Relaxed structures from a DFT study of Pt on Mo's site at the 1/2⟨111⟩ 71° mixed dislocation in Mo (Im-3m)

They can include metastable forms and reference structures, such as a clean host or a free molecule. Learned potentials proposed many of the starting structures, and made any amorphous part.

The defect in the dipole's cell (Mo608Pt), relaxed in PBEsol with the first 414 atoms held:
609
Lattice="37.2058 0 -0.4518 1.2365 31.0146 0.4354 0 0 8.1315" pbc="T T T"
Mo 25.064 1.937 -0.149
Mo 32.927 1.933 -0.083
Mo 28.993 4.07 -0.117
Mo 36.82 4.25 -0.085
Mo 21.181 4.267 -0.144
Mo 25.13 6.333 -0.12
Mo 32.86 6.316 -0.112
Mo 17.371 6.608 -0.111
Mo 28.992 8.49 -0.117
Mo 36.648 8.634 -0.127
Mo 21.357 8.67 -0.1
Mo 32.789 10.741 -0.128
Mo 25.204 10.775 -0.101
Mo 21.506 13.174 -0.055
Mo 13.905 9.036 0.001
Mo 17.725 11.089 -0.047
Mo 14.124 13.567 0.037
Mo 17.855 15.637 0.018
Mo 10.41 11.468 0.111
Mo 10.399 15.875 0.106
Mo 6.924 9.01 0.228
Mo 6.688 13.537 0.182
Mo 22.271 30.952 0.219
Mo 3.434 6.584 0.337
Mo 3.089 11.046 0.273
Mo 3.693 2.279 0.429
Mo 7.634 4.643 0.438
Mo 38.205 30.953 0.424
Mo 7.77 0.3 0.521
Mo 15.705 0.194 0.643
Mo 11.747 2.535 0.604
Mo 19.779 2.158 0.719
Mo 15.888 4.507 0.737
Mo 11.963 6.821 0.708
Mo 27.685 1.873 0.775
Mo 35.569 2.031 0.842
Mo 31.592 4.093 0.797
Mo 23.794 4.17 0.767
Mo 27.705 6.286 0.785
Mo 35.445 6.386 0.794
Mo 19.969 6.503 0.786
Mo 31.546 8.502 0.784
Mo 23.896 8.584 0.795
Mo 16.336 8.886 0.841
Mo 27.727 10.72 0.792
Mo 35.31 10.815 0.764
Mo 20.198 10.967 0.831
Mo 23.987 13.062 0.827
Mo 16.582 13.432 0.902
Mo 20.321 15.509 0.894
Mo 5.072 28.987 0.946
Mo 9.275 9.206 1.041
Mo 12.848 11.391 0.952
Mo 9.16 13.642 1.036
Mo 12.898 15.846 0.98
Mo 16.654 17.957 0.961
Mo 9.136 18.08 1.014
Mo 20.443 20.052 0.958
Mo 5.331 20.204 1.024
Mo 12.914 20.298 0.997
Mo 16.745 22.435 0.993
Mo 9.094 22.517 1.004
Mo 20.672 24.516 1.003
Mo 5.196 24.632 0.994
Mo 12.935 24.733 1.003
Mo 16.847 26.849 1.021
Mo 9.049 26.926 0.991
Mo 12.955 29.146 1.013
Mo 5.542 11.198 1.137
Mo 5.418 15.718 1.07
Mo 20.862 28.861 1.069
Mo 24.936 30.825 1.146
Mo 6.079 6.699 1.244
Mo 1.978 8.735 1.219
Mo 1.771 13.242 1.159
Mo 2.253 4.361 1.279
Mo 2.436 0.066 1.365
Mo 6.379 2.417 1.367
Mo 10.411 0.344 1.469
Mo 10.405 4.759 1.465
Mo 18.37 0.067 1.57
Mo 22.428 2.039 1.639
Mo 14.434 2.425 1.569
Mo 30.302 1.872 1.702
Mo 26.396 4.1 1.68
Mo 34.199 4.157 1.712
Mo 18.549 4.379 1.656
Mo 30.28 6.28 1.691
Mo 22.553 6.41 1.687
Mo 14.726 6.717 1.691
Mo 26.442 8.519 1.693
Mo 34.1 8.553 1.686
Mo 18.83 8.77 1.719
Mo 30.258 10.707 1.687
Mo 22.694 10.862 1.719
Mo 15.277 11.234 1.798
Mo 19.039 13.299 1.776
Mo 19.135 17.845 1.843
Mo 11.562 9.219 1.891
Mo 11.65 13.653 1.893
Mo 7.902 15.827 1.942
Mo 15.384 15.757 1.855
Mo 11.649 18.09 1.903
Mo 15.437 20.244 1.889
Mo 7.852 20.278 1.916
Mo 19.283 22.349 1.888
Mo 11.648 22.529 1.905
Mo 7.78 24.703 1.9
Mo 15.511 24.686 1.909
Mo 19.46 26.752 1.932
Mo 11.648 26.949 1.905
Mo 7.714 29.086 1.871
Mo 15.577 29.082 1.937
Mo 7.973 11.368 1.982
Mo 4.231 13.387 2.03
Mo 0.83 6.478 2.149
Mo 4.482 8.855 2.097
Mo 0.609 10.919 2.105
Mo 1.02 2.149 2.216
Mo 4.919 4.491 2.198
Mo 8.834 6.815 2.218
Mo 5.109 0.192 2.293
Mo 9.07 2.532 2.331
Mo 13.05 0.301 2.416
Mo 17.114 2.289 2.507
Mo 13.177 4.653 2.495
Mo 25.064 1.937 2.562
Mo 32.927 1.933 2.628
Mo 28.993 4.07 2.593
Mo 36.82 4.25 2.625
Mo 21.181 4.267 2.567
Mo 25.13 6.333 2.59
Mo 32.86 6.316 2.599
Mo 17.371 6.608 2.6
Mo 28.992 8.49 2.594
Mo 36.648 8.634 2.584
Mo 21.357 8.67 2.61
Mo 32.789 10.741 2.583
Mo 25.204 10.775 2.61
Mo 13.905 9.036 2.712
Mo 17.725 11.089 2.663
Mo 21.506 13.174 2.656
Mo 14.124 13.567 2.748
Mo 17.855 15.637 2.729
Mo 10.41 11.467 2.822
Mo 10.399 15.875 2.816
Mo 6.629 18.014 2.839
Mo 14.158 18.044 2.789
Mo 17.947 20.157 2.78
Mo 10.383 20.311 2.812
Mo 6.541 22.465 2.813
Mo 14.199 22.5 2.805
Mo 18.088 24.609 2.811
Mo 10.36 24.739 2.807
Mo 6.441 26.862 2.786
Mo 14.244 26.919 2.819
Mo 10.339 29.147 2.796
Mo 6.924 9.01 2.939
Mo 6.688 13.537 2.893
Mo 18.212 28.98 2.86
Mo 22.271 30.952 2.93
Mo 3.434 6.584 3.047
Mo 3.089 11.046 2.983
Mo 3.693 2.279 3.139
Mo 7.634 4.643 3.148
Mo 38.205 30.953 3.135
Mo 7.77 0.3 3.232
Mo 11.747 2.535 3.315
Mo 15.705 0.194 3.353
Mo 19.779 2.158 3.43
Mo 15.888 4.507 3.448
Mo 11.963 6.821 3.419
Mo 27.685 1.873 3.485
Mo 31.592 4.093 3.508
Mo 23.794 4.17 3.477
Mo 27.705 6.286 3.495
Mo 35.445 6.386 3.505
Mo 19.969 6.503 3.497
Mo 31.546 8.502 3.495
Mo 23.896 8.584 3.505
Mo 27.727 10.72 3.502
Mo 35.31 10.815 3.475
Mo 20.198 10.967 3.542
Mo 23.987 13.062 3.537
Mo 35.569 2.031 3.553
Mo 16.336 8.886 3.552
Mo 16.582 13.432 3.612
Mo 20.321 15.509 3.605
Mo 12.848 11.391 3.662
Mo 9.16 13.642 3.746
Mo 12.898 15.846 3.691
Mo 16.654 17.957 3.672
Mo 9.136 18.08 3.725
Mo 20.443 20.052 3.668
Mo 5.331 20.204 3.735
Mo 12.914 20.298 3.707
Mo 16.745 22.435 3.704
Mo 9.094 22.517 3.714
Mo 20.672 24.516 3.713
Mo 5.196 24.632 3.704
Mo 12.935 24.733 3.714
Mo 16.847 26.849 3.732
Mo 9.049 26.926 3.701
Mo 5.072 28.987 3.657
Mo 12.955 29.146 3.724
Mo 9.274 9.205 3.752
Mo 5.542 11.198 3.848
Mo 5.418 15.718 3.78
Mo 20.862 28.861 3.78
Mo 1.978 8.735 3.929
Mo 1.771 13.242 3.869
Mo 24.936 30.825 3.857
Mo 2.253 4.361 3.99
Mo 6.079 6.699 3.954
Mo 2.436 0.066 4.075
Mo 6.379 2.417 4.078
Mo 10.411 0.344 4.179
Mo 10.405 4.759 4.176
Mo 18.37 0.067 4.28
Mo 22.428 2.039 4.349
Mo 14.434 2.425 4.279
Mo 30.302 1.872 4.413
Mo 26.396 4.1 4.39
Mo 34.199 4.157 4.423
Mo 18.549 4.379 4.367
Mo 30.28 6.28 4.402
Mo 22.553 6.41 4.398
Mo 14.726 6.717 4.402
Mo 26.442 8.519 4.404
Mo 34.1 8.553 4.396
Mo 18.83 8.77 4.429
Mo 30.258 10.707 4.397
Mo 22.694 10.862 4.429
Mo 15.277 11.234 4.509
Mo 19.039 13.299 4.487
Mo 11.562 9.219 4.602
Mo 11.65 13.653 4.603
Mo 15.384 15.757 4.565
Mo 19.135 17.845 4.553
Mo 11.649 18.09 4.613
Mo 15.437 20.244 4.6
Mo 7.852 20.278 4.627
Mo 19.283 22.349 4.599
Mo 11.648 22.529 4.616
Mo 7.78 24.703 4.61
Mo 15.511 24.686 4.619
Mo 19.46 26.752 4.642
Mo 11.648 26.949 4.616
Mo 7.714 29.086 4.581
Mo 15.577 29.082 4.647
Mo 7.973 11.368 4.693
Mo 4.231 13.387 4.741
Mo 7.902 15.827 4.653
Mo 4.482 8.855 4.808
Mo 0.609 10.919 4.816
Mo 1.02 2.149 4.926
Mo 4.919 4.491 4.909
Mo 0.83 6.478 4.86
Mo 8.834 6.815 4.928
Mo 5.109 0.192 5.004
Mo 9.07 2.532 5.041
Mo 13.05 0.301 5.126
Mo 17.114 2.289 5.218
Mo 13.177 4.653 5.205
Mo 25.064 1.937 5.272
Mo 32.927 1.933 5.338
Mo 28.993 4.07 5.304
Mo 36.82 4.25 5.336
Mo 21.181 4.267 5.277
Mo 25.13 6.333 5.301
Mo 32.86 6.316 5.309
Mo 17.371 6.608 5.31
Mo 28.992 8.49 5.304
Mo 36.648 8.634 5.294
Mo 21.357 8.67 5.321
Mo 32.788 10.741 5.293
Mo 25.204 10.775 5.32
Mo 13.905 9.036 5.422
Mo 17.725 11.089 5.374
Mo 21.506 13.174 5.366
Mo 17.855 15.637 5.439
Mo 10.41 11.467 5.532
Mo 14.124 13.567 5.459
Mo 10.399 15.875 5.527
Mo 14.158 18.044 5.5
Mo 17.947 20.157 5.49
Mo 10.383 20.311 5.522
Mo 6.541 22.465 5.524
Mo 14.199 22.5 5.516
Mo 18.088 24.609 5.522
Mo 10.36 24.739 5.518
Mo 6.441 26.862 5.497
Mo 14.244 26.919 5.529
Mo 10.339 29.147 5.507
Mo 6.924 9.01 5.649
Mo 6.688 13.537 5.603
Mo 6.629 18.014 5.55
Mo 18.212 28.98 5.57
Mo 22.271 30.952 5.64
Mo 3.089 11.046 5.694
Mo 3.693 2.279 5.85
Mo 3.434 6.584 5.758
Mo 38.205 30.953 5.845
Mo 7.77 0.3 5.942
Mo 7.634 4.642 5.859
Mo 11.747 2.535 6.025
Mo 15.705 0.194 6.064
Mo 19.779 2.158 6.14
Mo 11.963 6.821 6.129
Mo 27.685 1.873 6.196
Mo 31.592 4.093 6.218
Mo 23.794 4.17 6.188
Mo 15.888 4.507 6.158
Mo 27.705 6.286 6.206
Mo 35.445 6.386 6.215
Mo 19.969 6.503 6.207
Mo 31.546 8.502 6.205
Mo 23.896 8.584 6.216
Mo 27.727 10.72 6.213
Mo 35.31 10.815 6.185
Mo 23.987 13.062 6.248
Mo 35.569 2.031 6.263
Mo 16.336 8.886 6.262
Mo 20.198 10.967 6.252
Mo 16.582 13.432 6.323
Mo 20.321 15.509 6.315
Mo 12.848 11.39 6.373
Mo 12.898 15.846 6.401
Mo 16.654 17.957 6.382
Mo 9.136 18.08 6.435
Mo 20.443 20.052 6.379
Mo 5.331 20.204 6.445
Mo 12.914 20.298 6.418
Mo 16.745 22.435 6.415
Mo 9.094 22.517 6.425
Mo 20.672 24.516 6.424
Mo 5.196 24.632 6.415
Mo 12.935 24.733 6.424
Mo 16.847 26.849 6.442
Mo 9.049 26.926 6.412
Mo 5.072 28.987 6.367
Mo 12.955 29.146 6.434
Mo 9.274 9.206 6.463
Mo 9.16 13.642 6.457
Mo 5.418 15.718 6.491
Mo 20.862 28.861 6.49
Mo 1.978 8.735 6.64
Mo 5.542 11.198 6.558
Mo 1.771 13.242 6.58
Mo 24.936 30.826 6.567
Mo 2.253 4.361 6.7
Mo 6.079 6.699 6.665
Mo 2.436 0.066 6.786
Mo 6.379 2.417 6.789
Mo 10.411 0.344 6.89
Mo 10.405 4.758 6.887
Mo 18.37 0.067 6.991
Mo 14.434 2.425 6.99
Mo 30.302 1.872 7.124
Mo 22.428 2.039 7.06
Mo 26.396 4.1 7.101
Mo 34.199 4.157 7.134
Mo 18.549 4.379 7.078
Mo 30.28 6.28 7.113
Mo 22.553 6.41 7.109
Mo 14.726 6.717 7.113
Mo 26.442 8.519 7.115
Mo 34.1 8.553 7.107
Mo 18.83 8.77 7.14
Mo 30.258 10.707 7.108
Mo 22.694 10.862 7.14
Mo 15.277 11.234 7.22
Mo 19.039 13.299 7.198
Mo 11.562 9.219 7.313
Mo 11.65 13.653 7.314
Mo 15.384 15.757 7.276
Mo 19.135 17.845 7.264
Mo 11.649 18.09 7.324
Mo 15.437 20.244 7.311
Mo 7.852 20.278 7.338
Mo 19.283 22.349 7.31
Mo 11.648 22.529 7.327
Mo 7.78 24.703 7.321
Mo 15.511 24.686 7.33
Mo 11.648 26.949 7.327
Mo 7.714 29.086 7.292
Mo 7.973 11.368 7.404
Mo 7.902 15.827 7.364
Mo 19.46 26.752 7.353
Mo 15.577 29.082 7.358
Mo 4.482 8.855 7.519
Mo 0.609 10.919 7.527
Mo 4.231 13.387 7.452
Mo 1.02 2.149 7.637
Mo 4.919 4.491 7.62
Mo 0.83 6.478 7.571
Mo 8.834 6.815 7.639
Mo 5.109 0.192 7.715
Mo 13.05 0.301 7.837
Mo 9.07 2.532 7.752
Mo 17.114 2.289 7.929
Mo 13.177 4.653 7.916
Mo 14.158 18.044 8.211
Mo 17.947 20.157 8.201
Mo 10.383 20.311 8.233
Mo 6.541 22.465 8.235
Mo 14.199 22.5 8.227
Mo 18.088 24.609 8.233
Mo 10.36 24.739 8.229
Mo 6.441 26.862 8.208
Mo 14.244 26.919 8.24
Mo 10.339 29.147 8.218
Mo 6.629 18.014 8.261
Mo 18.212 28.98 8.281
Mo 36.503 13.108 -0.168
Mo 28.991 12.931 -0.113
Mo 32.738 15.191 -0.149
Mo 25.259 15.267 -0.065
Mo 21.605 17.721 0.012
Mo 25.373 19.794 -0.008
Mo 21.814 22.248 0.069
Mo 25.894 24.309 0.087
Mo 22.089 26.641 0.131
Mo 2.951 15.579 0.202
Mo 26.201 28.6 0.214
Mo 30.208 26.256 0.3
Mo 30.231 30.675 0.315
Mo 34.254 28.592 0.417
Mo 34.546 24.301 0.554
Mo 35.223 15.297 0.724
Mo 35.11 19.812 0.672
Mo 31.503 12.94 0.776
Mo 27.743 15.178 0.81
Mo 31.483 17.373 0.759
Mo 27.811 19.654 0.831
Pt 31.424 21.792 0.782
Mo 24.065 17.592 0.887
Mo 24.311 22.136 0.946
Mo 1.463 22.284 1.029
Mo 24.744 26.518 1.046
Mo 1.176 26.656 0.964
Mo 1.668 17.773 1.088
Mo 28.593 24.218 1.06
Mo 28.888 28.485 1.173
Mo 32.976 26.337 1.328
Mo 32.87 30.714 1.263
Mo 36.942 28.734 1.359
Mo 37.56 19.967 1.527
Mo 37.206 24.435 1.459
Mo 37.693 15.434 1.592
Mo 33.956 17.476 1.62
Mo 33.814 22.006 1.639
Mo 26.482 12.977 1.71
Mo 34.011 13.004 1.662
Mo 30.241 15.147 1.686
Mo 30.229 19.529 1.697
Mo 22.788 15.384 1.771
Mo 26.524 17.465 1.751
Mo 22.922 19.932 1.835
Mo 26.759 21.996 1.788
Mo 3.994 22.384 1.918
Mo 23.265 24.411 1.897
Mo 3.819 26.769 1.876
Mo 4.139 17.907 1.961
Mo 27.445 26.378 1.993
Mo 23.523 28.733 1.99
Mo 27.591 30.72 2.079
Mo 31.757 24.131 2.225
Mo 31.563 28.476 2.155
Mo 35.529 30.822 2.204
Mo 35.707 26.517 2.3
Mo 36.193 22.156 2.432
Mo 36.503 13.11 2.543
Mo 36.414 17.626 2.479
Mo 32.672 19.66 2.511
Mo 28.99 12.931 2.598
Mo 32.739 15.193 2.563
Mo 25.258 15.267 2.645
Mo 28.989 17.361 2.615
Mo 29.149 21.822 2.555
Mo 21.605 17.722 2.722
Mo 25.377 19.795 2.701
Mo 2.413 28.868 2.736
Mo 21.812 22.248 2.78
Mo 25.898 24.305 2.802
Mo 2.605 24.542 2.807
Mo 22.09 26.641 2.841
Mo 2.952 15.579 2.913
Mo 2.831 20.098 2.852
Mo 26.203 28.598 2.926
Mo 30.221 26.246 3.002
Mo 30.23 30.674 3.024
Mo 34.252 28.589 3.123
Mo 34.546 24.323 3.269
Mo 35.224 15.297 3.435
Mo 35.11 19.807 3.383
Mo 31.504 12.94 3.487
Mo 27.742 15.178 3.522
Mo 31.482 17.376 3.471
Mo 27.808 19.646 3.543
Mo 31.414 21.79 3.498
Mo 24.066 17.592 3.598
Mo 24.309 22.135 3.656
Mo 1.461 22.283 3.745
Mo 1.177 26.654 3.675
Mo 1.667 17.774 3.799
Mo 28.648 24.192 3.757
Mo 24.744 26.517 3.757
Mo 28.889 28.486 3.883
Mo 32.979 26.356 4.036
Mo 32.869 30.715 3.973
Mo 36.943 28.734 4.069
Mo 37.557 19.969 4.239
Mo 37.201 24.434 4.174
Mo 37.694 15.434 4.302
Mo 33.951 17.487 4.323
Mo 33.726 21.991 4.321
Mo 26.483 12.979 4.421
Mo 34.01 13.003 4.372
Mo 30.24 15.147 4.397
Mo 30.244 19.562 4.399
Mo 22.788 15.385 4.481
Mo 26.524 17.461 4.463
Mo 22.921 19.931 4.545
Mo 26.763 21.995 4.483
Mo 3.994 22.384 4.629
Mo 23.265 24.412 4.607
Mo 3.819 26.769 4.586
Mo 4.139 17.907 4.672
Mo 27.457 26.369 4.699
Mo 23.524 28.733 4.7
Mo 27.59 30.72 4.79
Mo 31.755 24.217 4.932
Mo 31.564 28.482 4.867
Mo 35.528 30.82 4.915
Mo 35.709 26.517 5.015
Mo 36.15 22.159 5.144
Mo 36.413 17.623 5.19
Mo 32.675 19.644 5.244
Mo 28.991 12.931 5.309
Mo 36.503 13.109 5.253
Mo 32.74 15.19 5.272
Mo 28.999 17.384 5.327
Mo 29.107 21.795 5.289
Mo 25.258 15.267 5.356
Mo 21.606 17.721 5.433
Mo 25.375 19.796 5.41
Mo 2.412 28.868 5.446
Mo 21.811 22.248 5.49
Mo 25.907 24.304 5.511
Mo 2.603 24.542 5.519
Mo 2.951 15.58 5.623
Mo 2.83 20.098 5.563
Mo 22.09 26.641 5.552
Mo 26.203 28.598 5.635
Mo 30.214 26.271 5.713
Mo 30.231 30.674 5.736
Mo 34.253 28.589 5.834
Mo 34.536 24.308 5.979
Mo 35.223 15.296 6.143
Mo 35.106 19.815 6.09
Mo 31.504 12.94 6.197
Mo 27.744 15.18 6.231
Mo 31.48 17.38 6.183
Mo 31.369 21.844 6.186
Mo 24.065 17.592 6.308
Mo 27.804 19.646 6.261
Mo 24.313 22.137 6.363
Mo 1.176 26.655 6.386
Mo 1.666 17.773 6.509
Mo 1.462 22.283 6.452
Mo 28.673 24.196 6.467
Mo 24.746 26.516 6.465
Mo 28.887 28.487 6.594
Mo 32.871 30.716 6.684
Mo 32.993 26.362 6.756
Mo 36.942 28.734 6.781
Mo 37.555 19.97 6.947
Mo 37.197 24.432 6.882
Mo 37.693 15.433 7.014
Mo 33.962 17.464 7.034
Mo 26.483 12.977 7.132
Mo 34.012 13.003 7.083
Mo 30.241 15.148 7.106
Mo 30.248 19.581 7.123
Mo 33.694 21.989 7.06
Mo 22.787 15.384 7.192
Mo 26.523 17.463 7.174
Mo 26.741 21.994 7.2
Mo 22.92 19.932 7.255
Mo 3.995 22.385 7.339
Mo 23.264 24.412 7.318
Mo 3.819 26.769 7.297
Mo 4.14 17.907 7.383
Mo 27.451 26.377 7.406
Mo 23.524 28.733 7.41
Mo 27.591 30.72 7.501
Mo 31.673 24.212 7.616
Mo 31.566 28.48 7.577
Mo 35.529 30.821 7.625
Mo 35.707 26.515 7.725
Mo 36.168 22.157 7.841
Mo 36.413 17.628 7.9
Mo 32.694 19.622 7.936
Mo 28.994 17.374 8.03
Mo 29.06 21.852 7.998
Mo 2.604 24.542 8.227
Mo 2.412 28.868 8.157
Mo 2.829 20.098 8.272
